Relaxed point defects in In3GaAs4 (I-42m)

Each is one defect in a periodic cell, named by the atoms that it adds and removes. Nearby atoms may have rearranged, and its site needn't be the most stable one. Unless it was free, the lattice is the bulk crystal's, which may come from another functional.

In in place of one As atom (As23Ga6In19, charge -2), loosely relaxed in r2SCAN:
48
Lattice="3 -9.0001 -5.9872 3 9.0001 -5.9872 9.0001 -3 5.9872" pbc="T T T"
In 6.005 -2.963 -8.984
As 10.577 -1.46 -7.466
As 4.572 4.612 -7.45
As 7.42 -4.579 -7.442
As 4.533 -1.439 -7.417
In 7.38 1.391 -7.431
Ga 5.998 -5.984 -5.979
In 8.989 -2.991 -6
Ga 11.936 -0.027 -6.015
In 3.048 3.02 -5.992
Ga 5.999 5.965 -5.986
In 14.973 -3.007 -5.942
Ga 5.967 -0.04 -5.923
As 7.462 -7.438 -4.612
As 10.578 -4.569 -4.56
As 4.556 -4.532 -4.601
As 13.386 -1.383 -4.601
As 4.6 7.399 -4.594
As 7.399 -1.489 -4.499
As 4.525 1.395 -4.495
As 10.614 1.438 -4.535
As 7.459 4.599 -4.535
In 6.008 -9.003 -3.029
In 2.986 -5.98 -3.032
In 8.981 -5.993 -3.011
In 12.03 -2.976 -3.013
In 9.026 -0.013 -3.037
In 6.007 3.01 -3.022
In 11.994 3.011 -2.971
In 6.015 -3.07 -2.95
In 2.967 -0.001 -2.937
As 10.377 -7.599 -1.456
As 7.609 1.576 -1.478
As 7.636 -4.42 -1.384
As 4.432 -1.599 -1.429
As 10.465 -1.546 -1.442
As 1.539 1.578 -1.4
As 10.423 4.425 -1.422
In 11.958 -6.006 -0.051
In 6.01 -6.013 -0.015
Ga 9.052 -2.967 -0.007
In 6.032 0.006 -0.045
Ga 8.996 2.997 0.001
As 10.425 -4.421 1.445
As 7.592 -1.575 1.423
As 10.433 1.579 1.434
In 6.018 -3.001 3.008
In 8.997 0.007 2.997

In in place of one As atom (As23Ga6In19, charge -1, atomic moments summing to 0.6 μB), loosely relaxed in r2SCAN:
48
Lattice="3 -9.0001 -5.9872 3 9.0001 -5.9872 9.0001 -3 5.9872" pbc="T T T"
In 5.994 -2.97 -8.972
As 7.43 -4.573 -7.454
As 10.505 -1.399 -7.461
As 4.525 -1.451 -7.404
In 7.393 1.398 -7.371
As 4.637 4.533 -7.435
Ga 6.006 -5.977 -6.01
In 8.97 -2.989 -5.99
In 14.965 -3.015 -5.98
Ga 11.927 -0.003 -6.022
In 3.039 3 -5.977
Ga 6.027 5.956 -5.977
Ga 5.928 -0.048 -5.902
As 7.483 -7.401 -4.634
As 10.581 -4.558 -4.567
As 4.591 -4.521 -4.61
As 13.357 -1.424 -4.619
As 4.565 7.383 -4.615
As 7.395 -1.476 -4.496
As 4.519 1.395 -4.476
As 10.623 1.43 -4.512
As 7.467 4.596 -4.522
In 5.993 -8.967 -3.155
In 3.005 -6.007 -3.157
In 8.996 -5.975 -3.008
In 12.01 -2.989 -2.987
In 9.023 -0.018 -3.02
In 6.016 3.003 -3.014
In 12.031 2.977 -2.957
In 6.019 -3.051 -2.932
In 2.963 -0.005 -2.925
As 10.379 -7.598 -1.459
As 7.61 1.575 -1.468
As 7.648 -4.409 -1.385
As 4.43 -1.595 -1.418
As 10.452 -1.557 -1.423
As 1.537 1.585 -1.404
As 10.417 4.416 -1.446
In 6.055 -5.986 0.013
In 11.939 -6.011 -0.041
Ga 9.046 -2.974 0.022
In 6.044 -0.004 -0.046
Ga 8.998 3 0
As 7.587 -1.57 1.439
As 10.439 1.586 1.428
As 10.428 -4.431 1.464
In 5.992 -2.968 3.017
In 9.004 0.016 2.989

As in place of one Ga atom (As49Ga11In36, charge +2), relaxed in r2SCAN:
96
Lattice="-9.0001 -9.0001 -5.9872 9.0001 -9.0001 -5.9872 6 -6 11.9744" pbc="T T T"
In -0.069 -14.973 -9.009
As 1.424 -16.578 -7.436
As -1.426 -13.398 -7.422
As 4.57 -13.425 -7.428
Ga -0.002 -11.979 -5.982
Ga 5.995 -11.999 -5.984
In -3.015 -9 -5.979
In 3.028 -14.97 -5.932
As 4.602 -16.573 -4.554
As 1.422 -7.428 -4.55
As 7.418 -7.42 -4.588
As 1.426 -13.402 -4.549
As 7.416 -13.41 -4.535
As -1.424 -10.567 -4.549
As 4.589 -10.572 -4.542
As -4.597 -7.416 -4.531
In 3.026 -17.929 -2.97
In 0.063 -14.976 -2.967
In 6.016 -14.997 -2.975
In -2.984 -12.008 -3.011
In 3.005 -11.979 -2.984
In 9.061 -12.026 -3.022
In -5.975 -9.068 -3.023
In -0.001 -8.995 -2.99
In 5.972 -8.932 -3.021
In -2.999 -6 -2.992
In 2.98 -5.99 -3.005
As 4.408 -19.582 -1.459
As -1.584 -13.596 -1.451
As 1.584 -16.415 -1.401
As 7.577 -16.44 -1.433
As 4.427 -13.568 -1.441
As -4.4 -10.428 -1.437
As 1.568 -10.424 -1.436
As 7.573 -10.424 -1.445
As -1.577 -7.569 -1.434
As 4.395 -7.578 -1.436
As 1.568 -4.425 -1.436
In 5.97 -5.974 -0.065
In 5.988 -18.007 0
Ga 3.014 -14.98 0.023
Ga 8.995 -15.022 0
In 0 -12.01 -0.007
Ga -2.978 -9 -0.003
Ga 2.977 -9.003 0
As 8.998 -8.999 0
In -0.001 -5.995 0.006
Ga 3.012 -3.02 -0.021
In 5.971 -12.028 0.062
As 7.571 -19.591 1.448
As 4.428 -16.424 1.438
As 10.426 -16.432 1.429
As 1.57 -13.577 1.44
As 7.571 -13.602 1.44
As -1.576 -10.433 1.43
As 4.394 -10.429 1.439
As 10.427 -10.425 1.447
As 1.567 -7.583 1.438
As 7.571 -7.574 1.448
As 4.428 -4.434 1.441
As 1.58 -1.586 1.402
In 2.986 -17.982 2.986
In 8.995 -17.997 2.99
In -0.005 -15.001 2.992
In 5.985 -15.012 3.015
In 11.993 -15.008 2.983
In -2.998 -12 2.984
In 2.98 -12.014 3.011
In 8.934 -12.024 3.019
In 5.971 -9.068 3.017
In -0.002 -9.014 2.993
In 3.002 -6.021 2.98
As -1.427 -13.422 4.546
As 10.581 -13.413 4.53
As 4.586 -7.426 4.537
As 1.417 -16.573 4.553
As 7.431 -16.578 4.557
As 4.566 -13.426 4.561
As 1.411 -10.585 4.561
As 7.42 -10.579 4.584
As 1.421 -4.602 4.551
In 3.027 -3.03 5.927
In 9.002 -14.988 5.985
Ga -0.014 -12.007 5.99
Ga 5.985 -12.016 6.002
Ga 11.981 -11.983 5.969
In 3.002 -9.012 5.979
In 8.994 -8.992 6.014
Ga 5.996 -6.006 5.979
As 4.573 -10.581 7.424
As 10.576 -10.577 7.428
As 7.409 -7.416 7.429
As 4.572 -4.578 7.422
In 5.993 -9.005 8.979
As 4.409 -7.587 10.532
In 5.995 -6.006 11.94

One As vacancy (As47Ga12In36, charge +3), relaxed in r2SCAN:
95
Lattice="-9.0001 -9.0001 -5.9872 9.0001 -9.0001 -5.9872 6 -6 11.9744" pbc="T T T"
In -0.282 -14.675 -9.31
As 4.648 -13.347 -7.476
As -1.436 -13.42 -7.376
Ga 0.015 -11.956 -6
Ga 6.046 -11.945 -5.97
In 3.001 -8.986 -5.973
In 3.344 -14.654 -5.671
As 7.428 -13.421 -4.56
As 7.388 -7.477 -4.592
As -4.531 -7.356 -4.588
As 1.419 -7.416 -4.559
As 4.593 -16.62 -4.534
As -1.455 -16.539 -4.518
As -4.578 -13.418 -4.547
As 1.383 -13.407 -4.527
As -1.42 -10.576 -4.546
As 4.576 -10.575 -4.546
In -5.671 -9.283 -3.329
In 6.029 -14.989 -2.974
In 9.014 -12.055 -2.976
In -2.982 -12.019 -2.997
In 3.006 -11.972 -2.962
In 0.019 -8.999 -3.008
In 5.939 -8.979 -2.971
In -2.931 -5.996 -2.988
In 2.984 -5.987 -3.017
In 2.976 -17.978 -2.938
In 0.016 -15.016 -2.934
As 7.542 -10.454 -1.472
As 1.571 -4.42 -1.451
As 4.426 -19.582 -1.441
As 1.574 -16.423 -1.388
As 7.593 -16.426 -1.444
As -1.578 -13.575 -1.423
As 4.413 -13.595 -1.446
As -4.421 -10.435 -1.389
As 1.566 -10.42 -1.429
As -1.545 -7.572 -1.442
As 4.376 -7.571 -1.44
In 5.986 -17.964 -0.034
Ga 3.003 -14.993 0.021
Ga 8.993 -15.005 0.01
In 0.004 -11.999 0.007
In 5.959 -12.035 0.018
Ga -2.952 -8.98 -0.022
Ga 2.99 -9.008 0.005
In 0.023 -5.994 0.001
In 5.938 -6.021 -0.018
Ga 3.013 -3.03 -0.035
Ga 8.649 -9.343 0.339
As 1.58 -19.578 1.439
As 7.642 -19.538 1.399
As -1.581 -16.415 1.436
As 4.428 -16.422 1.443
As 10.426 -16.418 1.432
As -4.42 -13.577 1.431
As 1.586 -13.567 1.437
As 7.579 -13.575 1.43
As -1.578 -10.415 1.43
As 4.424 -10.416 1.433
As 1.58 -7.581 1.43
As 1.526 -1.616 1.391
As 10.45 -10.452 1.472
In 2.982 -17.982 2.985
In 8.989 -17.933 3.009
In 0.016 -15.006 2.967
In 5.995 -14.983 2.981
In 12 -14.996 2.98
In -3.006 -11.988 2.968
In 3.001 -11.992 2.988
In 8.973 -12.034 3.033
In 0.008 -9 2.978
In 5.962 -9.014 3.03
In 3.008 -6.019 2.977
As -1.415 -13.415 4.506
As 4.59 -13.4 4.538
As 1.428 -10.566 4.54
As 1.424 -4.618 4.547
As 1.425 -16.569 4.559
As 7.42 -16.542 4.555
As 10.583 -13.438 4.55
As 7.421 -10.572 4.558
As 4.569 -7.414 4.562
In -2.978 -14.977 5.92
In 3.048 -14.999 5.946
Ga -0.003 -12.004 5.918
Ga 6.002 -11.994 5.988
Ga 11.972 -11.982 5.96
In 2.996 -8.996 5.985
In 8.984 -9.006 6.009
Ga 5.999 -6.003 5.986
In 2.973 -3.06 5.977
As 4.585 -10.561 7.41
In 6.005 -8.993 8.969
As 4.438 -7.559 10.522

As in place of one In atom (As49Ga12In35, charge +2), relaxed in r2SCAN:
96
Lattice="-9.0001 -9.0001 -5.9872 9.0001 -9.0001 -5.9872 6 -6 11.9744" pbc="T T T"
As -1.503 -16.363 -10.457
As -0.005 -15.004 -8.983
As 1.361 -16.504 -7.508
As -1.364 -13.501 -7.507
As 4.611 -13.412 -7.429
In 3.009 -14.934 -6
Ga 0.077 -12.017 -5.998
Ga 6.015 -11.992 -5.965
In -8.94 -9.016 -5.986
As 1.421 -19.384 -4.6
As 4.547 -16.578 -4.592
As -4.555 -13.439 -4.579
As -1.426 -10.634 -4.595
As 4.603 -10.538 -4.555
As -4.546 -7.436 -4.552
As 1.406 -7.431 -4.557
As 7.413 -13.452 -4.547
As 1.444 -13.417 -4.525
In -5.998 -9.009 -3.057
In 2.974 -17.975 -3.015
In -0.009 -14.985 -2.973
In 5.972 -15.02 -2.993
In -3.02 -11.998 -3.003
In 3.03 -11.97 -2.977
In 8.989 -12.036 -2.993
In -0.006 -9.034 -3.021
In -2.971 -6.002 -2.996
In 2.962 -6.008 -2.993
In 5.996 -9.002 -2.926
As 4.417 -19.569 -1.468
As -1.578 -7.608 -1.452
As 7.557 -16.452 -1.416
As 1.566 -16.419 -1.43
As -1.605 -13.568 -1.435
As 4.421 -13.582 -1.429
As 7.566 -10.457 -1.428
As -4.459 -10.41 -1.442
As 1.561 -10.434 -1.438
As 4.38 -7.589 -1.434
As 1.56 -4.431 -1.429
Ga 3.004 -20.924 0.006
In 5.928 -17.99 -0.002
Ga 2.975 -14.981 -0.002
Ga 8.989 -15.009 -0.005
In -0.018 -12.003 -0.002
In 5.978 -12.018 0.036
In 11.982 -12.01 -0.013
Ga -3.012 -9.006 -0.014
Ga 2.972 -9.025 0.014
Ga 8.921 -8.988 -0.01
In 5.987 -6.068 -0.008
In -0.009 -6.025 -0.004
Ga 3.005 -3.031 -0.014
As 10.39 -16.455 1.434
As 4.415 -16.39 1.442
As 1.562 -13.568 1.443
As 7.602 -13.572 1.446
As -1.596 -10.426 1.432
As 1.563 -7.593 1.443
As 1.578 -1.619 1.437
As 7.494 -19.646 1.514
As 4.393 -10.435 1.457
As 7.567 -7.572 1.461
In 2.99 -18.004 2.928
In 8.995 -17.995 3.048
In 0.021 -15.036 2.975
In 6 -14.968 2.994
In 11.977 -15.014 2.994
In -3.013 -12.017 2.968
In 2.958 -12 3.026
In 9.02 -11.971 2.991
In -0.021 -9.011 2.996
In 5.976 -9.016 3.003
In 3.007 -6.017 2.975
As -1.423 -13.447 4.523
As 7.42 -10.582 4.547
As 1.423 -4.6 4.542
As 1.447 -16.615 4.554
As 7.424 -16.548 4.553
As 4.571 -13.409 4.557
As 10.614 -13.405 4.573
As 1.362 -10.578 4.603
As 4.567 -7.43 4.554
In 3.022 -15.019 5.965
In 9.01 -14.97 5.992
Ga -0.018 -12.086 6
Ga 5.998 -11.991 5.99
In 2.993 -9.008 5.989
In 8.97 -8.989 5.976
Ga 5.985 -6.004 5.985
As 4.581 -10.562 7.427
As 10.538 -10.581 7.424
As 7.406 -7.423 7.427
As 4.549 -4.594 7.417
In 5.995 -8.986 8.999
As 4.417 -7.55 10.57

One interstitial Ga atom (As48Ga13In36, charge +3), relaxed in r2SCAN:
97
Lattice="-9.0001 -9.0001 -5.9872 9.0001 -9.0001 -5.9872 6 -6 11.9744" pbc="T T T"
As -1.581 -16.411 -10.543
In -0.036 -14.982 -8.983
As 1.372 -16.613 -7.463
As -1.43 -13.409 -7.415
As 4.592 -13.449 -7.387
In -2.995 -14.996 -5.987
In 2.79 -14.996 -5.986
Ga -5.972 -11.991 -5.982
Ga -0.02 -11.988 -5.986
Ga 5.998 -11.849 -5.979
As 1.433 -19.418 -4.571
As 4.595 -16.544 -4.579
As 7.405 -13.451 -4.576
As -4.572 -13.423 -4.553
As -4.618 -7.469 -4.587
As 1.439 -7.379 -4.558
As 1.373 -13.382 -4.501
As -1.444 -10.565 -4.547
As 4.554 -10.534 -4.523
In -3.007 -6.001 -3.182
In 0.09 -9.043 -3.079
In -0.034 -15.017 -2.983
In -2.994 -12.022 -2.997
In 2.989 -11.972 -2.986
In -6.017 -9.023 -2.994
In 6.008 -8.967 -2.989
In 3.048 -5.99 -3.008
In 2.914 -18.055 -2.905
In 9.087 -11.96 -2.899
In 5.999 -14.993 -2.794
As -4.449 -10.459 -1.457
As 1.625 -4.378 -1.478
As 4.445 -19.578 -1.436
As 7.613 -16.463 -1.389
As 1.572 -16.395 -1.42
As -1.586 -13.582 -1.428
As 4.383 -13.534 -1.388
As 1.565 -10.406 -1.406
As 7.556 -10.43 -1.436
As -1.594 -7.552 -1.4
As 4.427 -7.57 -1.43
In 5.999 -23.972 0.006
Ga 2.999 -20.991 -0.003
In 5.989 -18.004 0.029
Ga 2.996 -15.005 0.032
Ga 9.004 -15.008 0.036
In 0.004 -12.031 0.001
In 6.009 -11.994 0.035
Ga -3.004 -9.149 0.002
Ga 3.031 -9.003 0.002
Ga 8.979 -9.009 0.004
Ga -2.999 -6.003 0.003
In 0.213 -5.996 0.001
As 1.6 -19.559 1.424
As 7.574 -19.608 1.434
As -1.568 -16.412 1.433
As 4.438 -16.415 1.448
As 7.593 -13.574 1.444
As 4.428 -10.422 1.447
As 7.571 -7.582 1.43
As 1.558 -1.594 1.418
As 10.446 -16.434 1.452
As 1.583 -13.579 1.451
As -1.558 -10.458 1.458
As 1.625 -7.615 1.482
In 8.912 -17.947 2.922
In 3.003 -17.989 2.995
In 0.003 -15.001 2.995
In 6.017 -14.994 2.994
In 11.991 -14.974 2.999
In -3.008 -12.025 2.995
In 3.011 -12.005 2.994
In 9.008 -11.989 2.998
In 0.006 -9.022 3.001
In 6.006 -9 2.994
In 3.04 -5.997 3.006
As -1.421 -13.427 4.548
As 7.436 -10.568 4.544
As 1.423 -16.575 4.55
As 7.432 -16.575 4.582
As 4.592 -13.421 4.551
As 10.583 -13.401 4.551
As 1.431 -10.587 4.554
As 4.596 -7.425 4.556
As 1.436 -4.619 4.572
In 3.01 -15.001 5.952
In 9.007 -14.967 5.977
Ga -0.006 -12.001 5.964
Ga 6.012 -11.991 5.958
In 2.997 -8.99 5.96
In 8.999 -9.002 5.993
Ga 6.001 -6.004 5.99
In 3.003 -3.022 6.003
As 4.612 -10.541 7.389
As 4.58 -4.589 7.426
In 6.008 -8.973 8.971
As 4.441 -7.542 10.522

Ga in place of one As atom (As47Ga13In36, charge -2), relaxed in r2SCAN:
96
Lattice="-9.0001 -9.0001 -5.9872 9.0001 -9.0001 -5.9872 6 -6 11.9744" pbc="T T T"
In 0.011 -17.989 -11.931
As -1.587 -16.384 -10.546
In 0.061 -15.065 -8.922
Ga 1.388 -16.61 -7.406
As -1.425 -13.406 -7.446
As 4.589 -13.413 -7.392
In 2.935 -15.069 -6.077
In 3.006 -20.962 -5.989
Ga 0.028 -17.964 -6.01
In -2.968 -14.993 -5.986
Ga -0.014 -12.011 -5.976
Ga 6.013 -11.988 -5.998
In 2.997 -9.031 -5.982
As -4.571 -13.424 -4.558
As 1.438 -13.411 -4.552
As -7.385 -10.586 -4.557
As -4.573 -7.442 -4.566
As 1.42 -7.44 -4.554
As 4.593 -16.556 -4.548
As 7.428 -13.412 -4.548
As -1.432 -10.573 -4.548
As 4.586 -10.583 -4.536
In 3.008 -18.003 -3.027
In 0.003 -15.002 -3.027
In 6.007 -15.004 -2.996
In -2.997 -12.005 -2.98
In 2.981 -11.997 -2.993
In 9.003 -11.965 -2.999
In -0.014 -9 -2.984
In 6.033 -8.996 -2.997
In -3.037 -6 -2.993
In 3.009 -6.019 -3.006
In -6.067 -8.932 -2.936
As 1.573 -16.433 -1.452
As -4.407 -10.42 -1.457
As 1.578 -4.448 -1.458
As 4.408 -19.575 -1.435
As 7.596 -16.403 -1.432
As -1.564 -13.595 -1.438
As 4.397 -13.597 -1.442
As 1.577 -10.409 -1.42
As 7.559 -10.441 -1.41
As -1.593 -7.577 -1.432
As 4.437 -7.578 -1.432
In 6.011 -17.997 -0.013
Ga -3.003 -14.992 0.005
Ga 2.985 -15.017 -0.005
Ga 9.017 -14.992 0.007
In -0.004 -12.002 0
In 5.977 -12.015 -0.028
Ga -3.016 -9.009 0.012
Ga 3.003 -8.986 0.009
In -0.013 -5.997 -0.005
Ga 2.982 -3.016 -0.011
As 7.554 -19.568 1.428
As 4.417 -16.431 1.432
As -4.426 -13.566 1.438
As 1.573 -13.584 1.439
As 7.567 -13.578 1.427
As -1.571 -10.426 1.445
As 4.421 -10.426 1.439
As 1.577 -7.562 1.442
As 10.417 -16.425 1.458
As 10.398 -10.442 1.457
As 7.55 -7.605 1.461
In 2.989 -17.995 3.006
In 9.001 -18.036 3.001
In -0.019 -14.99 3.003
In 6.01 -15.015 2.984
In 12.009 -15.002 2.998
In -3.003 -11.996 3.007
In 3 -12.002 2.994
In 8.997 -12.015 2.997
In 0.002 -8.995 2.996
In 5.974 -8.985 3.015
In 2.997 -5.978 2.999
As 4.589 -13.429 4.538
As 1.402 -16.572 4.551
As 7.416 -16.596 4.552
As -1.423 -13.41 4.568
As 10.553 -13.446 4.551
As 1.427 -10.576 4.551
As 7.411 -10.583 4.553
As 4.553 -7.413 4.576
As 1.424 -4.556 4.556
In 2.997 -14.993 5.981
Ga 0.004 -11.986 6.007
Ga 5.998 -12.004 5.989
Ga 11.984 -12.02 5.972
In 2.988 -9 6.004
In 8.998 -9 5.977
As 4.571 -10.587 7.43
As 10.575 -10.578 7.416
As 7.421 -7.425 7.423
In 5.996 -9.003 8.981
As 4.449 -7.558 10.548
